Relaxed surfaces of MgNb4O10 (P1)

Miller indices refer to the conventional cell with roughly a = 5.1 Å, b = 5.7 Å, c = 7.0 Å, alpha = 77.0°, beta = 69.2°, gamma = 89.9°. A slab's termination, or an adsorbate's site, needn't be the most stable one. Unless it was free, the lattice is the bulk crystal's, which may come from another functional.

A (201) slab (5 Mg, 20 Nb and 50 O atoms), relaxed in r2SCAN with the first 25 atoms held:
75
Lattice="5.611 0 0 -2.4282 12.5425 0 0 0 26.918" pbc="T T F"
O 0.935 5.907 11.746
O 2.468 3.263 11.895
O 4.104 0.869 11.961
O -0.681 8.33 11.962
O 3.462 10.718 11.969
O 1.127 0.989 12.429
O -0.241 3.346 12.497
O 0.742 10.657 12.462
O 2.247 8.293 12.607
O 3.625 5.821 12.925
Nb 3.503 3.795 13.455
Nb 2.251 10.457 13.471
Nb 5.21 1.659 13.577
Mg 1.608 6.164 13.589
Nb 4.085 7.513 13.6
O 2.527 12.144 14.265
O -1.551 9.499 14.414
O 3.34 2.024 14.481
O 1.872 4.411 14.489
O 0.086 7.105 14.481
O 2.719 7.225 14.949
O 4.762 4.35 14.981
O 1.351 9.582 15.017
O 0.656 1.986 15.126
O -0.394 12.057 15.445
O 1.358 10.791 6.987
O 1.154 1.172 7.355
O 4.665 3.051 7.546
O 2.706 8.423 7.746
O 3.715 5.827 7.95
Nb 2.289 10.317 8.338
Nb -0.125 1.482 8.439
Mg 1.919 6.49 8.362
Nb 3.666 4.095 8.752
Nb -1.392 7.902 8.986
O -1.373 9.87 9.101
O 2.602 12.216 9.092
O 0.365 7.123 9.241
O 1.819 4.542 9.313
O 3.371 2.186 9.552
O 1.312 9.737 9.891
O 0.692 2.109 10.061
O -0.838 4.541 10.142
O 2.948 7.304 10.127
O -0.388 12.145 10.357
Nb -0.462 10.063 10.929
Nb 2.517 1.252 11.019
Nb 0.815 4.192 11.035
Nb 1.118 7.977 11.005
Mg 3.192 12.439 11.047
Nb -0.466 10.038 15.938
Nb 2.431 1.26 16.025
Nb 0.624 4.136 16.028
Nb 1.189 7.865 16.052
Mg -2.404 12.421 16.053
O 0.915 5.821 16.817
O 2.448 3.184 16.945
O -0.711 8.202 16.943
O 4.079 0.818 16.995
O 3.385 10.667 16.965
O 1.118 0.947 17.544
O -0.332 3.294 17.545
O 2.121 8.083 17.714
O 0.62 10.436 17.684
Nb 2.313 10.397 18.448
Nb 5.111 1.422 18.478
Nb 3.262 3.885 18.535
O 3.529 5.891 18.51
Nb -1.419 7.714 18.618
Mg 1.447 6.199 18.702
O 2.47 12.103 19.227
O 1.729 4.304 19.364
O 0.061 7.286 19.535
O 3.406 9.191 19.559
O 4.023 2.561 19.663

A (001) slab (2 Mg, 8 Nb and 20 O atoms), relaxed in r2SCAN with the first 12 atoms held:
30
Lattice="5.0395 0 0 0.0023 5.611 0 0 0 26.1183" pbc="T T F"
O 3.303 0.083 11.267
O 3.771 2.716 11.394
Nb 2.419 4.082 11.664
Nb 4.909 1.187 12.08
O 1.414 2.244 12.429
O 0.77 4.928 12.458
O 3.205 4.057 13.661
O 3.805 1.348 13.752
Nb 4.758 5.092 14.214
Nb 2.248 2.248 14.605
O 1.235 0.739 14.791
O 0.743 3.46 14.845
O 0.882 2.215 7.398
O 1.055 5.039 7.434
Nb 2.196 3.681 8.057
O 3.644 4.825 8.06
Nb 4.97 0.847 8.231
O 3.352 1.904 8.463
O 1.731 3.606 9.877
O 0.606 0.914 9.966
Mg 2.482 1.582 10.251
O 4.211 5.219 16.263
O 3.029 2.558 16.397
Mg 4.926 3.201 16.645
O 0.679 1.659 17.735
Nb 4.633 0.031 18.007
O 1.053 4.293 18.032
Nb 2.363 2.714 18.217
O 3.646 4.003 18.66
O 3.256 1.155 18.906

A (010) slab (2 Mg, 8 Nb and 20 O atoms), relaxed in r2SCAN with the first 12 atoms held:
30
Lattice="5.0395 0 0 -2.4328 6.4694 0 0 0 24.9149" pbc="T T F"
Nb 0.046 3.479 10.436
O 0.762 5.526 10.693
Nb 2.424 0.77 10.843
Mg 2.602 5.087 11.275
O 1.59 2.88 11.374
O 0.92 0.24 11.958
O -1.093 3.768 12.086
O 3.381 1.241 12.829
Nb 2.595 3.17 13.344
O 1.944 4.932 13.317
Nb -0.105 0.45 13.695
O 0.946 2.193 13.969
O 3.619 3.084 7.292
O 2.312 6.281 7.539
Nb 2.577 4.481 8.025
Nb -0.099 1.815 8.294
O 0.945 3.612 8.447
O 1.452 1.021 9.259
O -1.535 4.645 9.603
O 3.972 1.818 10.08
O -0.882 6.048 14.589
O 3.529 3.239 14.99
O 4.223 0.649 15.561
Nb 0.127 2.446 16.098
O 0.931 4.334 16.224
Nb -0.077 6.127 16.185
O 1.745 1.597 16.627
Mg 2.73 3.794 16.84
O -1.326 5.452 17.272
O -0.853 2.656 17.558

A (1-11) slab (4 Mg, 16 Nb and 40 O atoms), relaxed in r2SCAN with the first 25 atoms held:
60
Lattice="6.9749 0 0 0.6041 7.5192 0 0 0 28.5125" pbc="T T F"
Nb 0.912 0.37 11.627
O 1.113 2.159 11.937
O 2.927 4.254 11.852
O 3.998 1.591 12.199
Nb 4.318 3.362 12.747
O 2.817 7.062 12.711
O 6.332 0.123 12.846
Nb 4.984 7.178 12.961
O 0.687 4.681 13.372
O 4.962 5.356 13.511
Mg 2.537 5.349 13.662
O 5.813 2.734 14.152
O 3.258 3.56 14.361
Nb 5.967 0.908 14.809
O 3.957 0.487 14.854
Nb 6.608 4.662 15.008
O 1.043 1.026 15.233
O 6.809 6.45 15.318
O 2.718 5.882 15.58
Nb 2.434 0.134 16.128
O 0.934 3.834 16.092
O 5.053 4.414 16.227
Nb 3.101 3.95 16.342
O 5.779 1.454 16.753
O 3.079 2.128 16.892
O 2.31 1.688 7.42
O 2.925 5.21 7.785
O 0.892 7.011 8.123
Nb 2.765 7.333 8.145
Nb 2.724 3.398 8.291
O 4.79 7.333 8.414
O 6.063 4.774 8.71
Nb 6.33 6.572 9.293
O 4.137 2.842 9.364
O 1.29 3.39 9.47
Nb 6.236 3.093 9.691
O 2.09 0.372 9.949
O 6.232 1.143 9.99
Mg 4.005 1.024 10.264
O 0.816 6.001 10.732
O 5.233 6.768 10.954
O 5.844 3.771 11.499
Nb 0.909 4.159 11.467
Mg 0.619 2.105 16.972
O 4.495 7.123 17.528
O 1.305 0.247 17.816
O 6.848 5.553 18.13
O 2.835 4.992 18.27
Nb 4.855 5.335 18.303
Nb 4.708 1.489 18.391
O 4.959 3.299 18.675
O 0.818 2.708 18.914
Nb 1.139 4.589 19.007
O 6.01 0.704 19.431
Nb 1.343 0.947 19.601
O 3.172 1.262 19.671
O 5.017 5.809 20.054
O 0.893 5.058 20.698
Mg 6.675 6.667 20.698
O 0.843 0.131 21.108

A (111) slab (12 Mg, 48 Nb and 120 O atoms), relaxed in r2SCAN with the first 68 atoms held:
180
Lattice="13.9497 0 0 -6.3257 13.6899 0 0 0 25.9693" pbc="T T F"
O 4.271 3.598 11.104
O 11.246 3.598 11.104
O 1.108 10.443 11.104
O 8.083 10.443 11.104
O 1.896 5.639 11.151
O 8.871 5.639 11.151
O -1.267 12.484 11.151
O 5.708 12.484 11.151
Nb 5.794 2.395 11.65
Nb 12.769 2.395 11.65
Nb 3.848 5.597 11.627
Nb 10.823 5.597 11.627
Nb 2.631 9.24 11.65
Nb 9.606 9.24 11.65
Nb 0.685 12.442 11.627
Nb 7.66 12.442 11.627
O -0.122 0.77 11.705
O 6.853 0.77 11.705
O -0.96 5.863 11.703
O 6.015 5.863 11.703
O -3.284 7.615 11.705
O 3.69 7.615 11.705
O -4.123 12.707 11.703
O 2.852 12.707 11.703
O 4.298 1.105 12.489
O 11.273 1.105 12.489
O 1.135 7.95 12.489
O 8.11 7.95 12.489
O 2.024 3.382 12.713
O 8.998 3.382 12.713
O -1.139 10.227 12.713
O 5.836 10.227 12.713
O -0.861 3.211 13.315
O 6.114 3.211 13.315
O -4.024 10.056 13.315
O 2.951 10.056 13.315
Mg -0.68 5.189 13.543
Mg 6.295 5.189 13.543
O 3.87 5.337 13.513
O 10.845 5.337 13.513
Mg -3.843 12.034 13.543
Mg 3.132 12.034 13.543
O 0.707 12.182 13.513
O 7.682 12.182 13.513
O 1.17 5.58 14.158
O 8.145 5.58 14.158
O -1.993 12.424 14.158
O 4.982 12.424 14.158
O 2.093 0.302 14.344
O 9.068 0.302 14.344
O -1.069 7.147 14.344
O 5.906 7.147 14.344
Nb 4.145 0.739 14.395
Nb 11.119 0.739 14.395
Nb 2.225 3.966 14.431
Nb 9.199 3.966 14.431
Nb 0.982 7.584 14.395
Nb 7.957 7.584 14.395
Nb -0.938 10.811 14.431
Nb 6.037 10.811 14.431
O 6.154 0.76 14.818
O 13.129 0.76 14.818
O 2.991 7.605 14.818
O 9.966 7.605 14.818
O 3.779 2.8 14.865
O 10.754 2.8 14.865
O 0.616 9.645 14.865
O 7.591 9.645 14.865
O 0.347 12.252 6.715
O 7.363 12.27 6.73
O 9.592 6.102 7.08
O 2.528 6.111 7.401
O 11.308 3.162 7.533
O 1.276 9.577 7.517
O 8.287 9.595 7.561
O 4.379 3.155 7.733
O -0.469 1.213 7.872
O 6.541 1.219 7.867
O -3.269 8.305 8.022
Nb 10.483 4.872 8.088
Nb 2.011 7.903 8.095
Nb 8.946 7.913 8.079
O 3.712 8.415 8.06
Nb 0.733 11.381 8.129
Nb 4.803 1.364 8.177
Nb 11.755 1.385 8.178
Nb 7.73 11.423 8.161
Nb 3.41 4.754 8.407
O -2.687 13.529 8.735
O 4.301 13.536 8.721
O 1.892 3.719 8.752
O 7.466 6.572 8.84
O 9.113 4.035 8.903
O 0.354 6.607 8.899
O -0.892 10.879 8.891
O 6.101 10.903 8.896
O 11.196 5.915 9.473
O 1.21 12.711 9.523
O -5.762 12.758 9.533
Mg 0.589 1.13 9.632
Mg 7.508 1.054 9.647
O 4.352 5.995 9.586
Mg -2.515 7.985 9.773
Mg 4.465 7.965 9.784
O 5.053 1.397 10.001
O 11.98 1.439 9.999
O 1.948 8.178 9.971
O 8.932 8.177 9.95
O 2.406 1.536 10.421
O 9.354 1.538 10.37
O 6.252 8.427 10.45
O 7.157 3.087 10.543
O -0.753 8.438 10.485
O 0.131 3.099 10.576
O -2.989 9.979 10.581
O 3.999 9.999 10.61
Nb 2.232 3.587 10.707
Nb 0.377 6.819 10.704
Nb 7.339 6.803 10.678
Nb 4.158 13.647 10.688
Nb -2.828 13.667 10.688
Nb 9.17 3.503 10.823
Nb -0.957 10.382 10.765
Nb 6.017 10.374 10.764
Nb -1.245 2.781 15.211
Nb 2.566 9.632 15.216
Nb 5.8 2.74 15.35
Nb 4.541 6.421 15.399
Nb -4.339 9.585 15.362
Nb -5.593 13.279 15.416
O 0.902 3.013 15.465
O 8.002 3.051 15.513
O -1.415 4.763 15.477
O 5.584 4.776 15.502
Nb -2.409 6.456 15.454
O -2.134 9.906 15.529
O 4.729 9.86 15.452
O -4.556 11.623 15.5
O 2.405 11.609 15.475
Nb 1.4 13.303 15.45
O 2.922 5.081 16.226
O 9.921 5.157 16.164
O 6.741 11.925 16.214
O -0.207 11.998 16.173
O 10.847 0.266 16.432
O 0.717 7.127 16.435
O 3.803 0.301 16.548
O 7.611 7.172 16.557
O 7.977 0.424 17.018
O -2.156 7.27 17.02
O 0.923 0.342 17.077
O 4.718 7.166 17.07
O 12.687 2.334 17.241
O 2.56 9.186 17.234
Mg 0.704 2.249 17.291
O 6.231 2.512 17.304
Mg 4.53 9.071 17.279
O -3.9 9.366 17.314
Nb 8.652 5.733 17.429
Nb -1.476 12.567 17.436
Mg 8.22 2.36 17.543
Mg -1.911 9.203 17.546
Nb 4.545 1.84 17.699
Nb 8.37 8.696 17.733
Nb 11.396 1.097 17.914
Nb 1.268 7.951 17.92
Nb 2.581 4.834 18.036
Nb 6.397 11.669 18.031
O 1.11 3.874 18.239
O 8.041 4.282 18.238
O 4.933 10.695 18.227
O -2.081 11.122 18.259
O 9.953 1.96 18.515
O 3.79 3.443 18.531
O -0.175 8.813 18.522
O 5.311 0.258 18.629
O 9.131 7.093 18.638
O 7.619 10.304 18.56
O 2.175 6.517 18.897
O 5.983 13.349 18.887
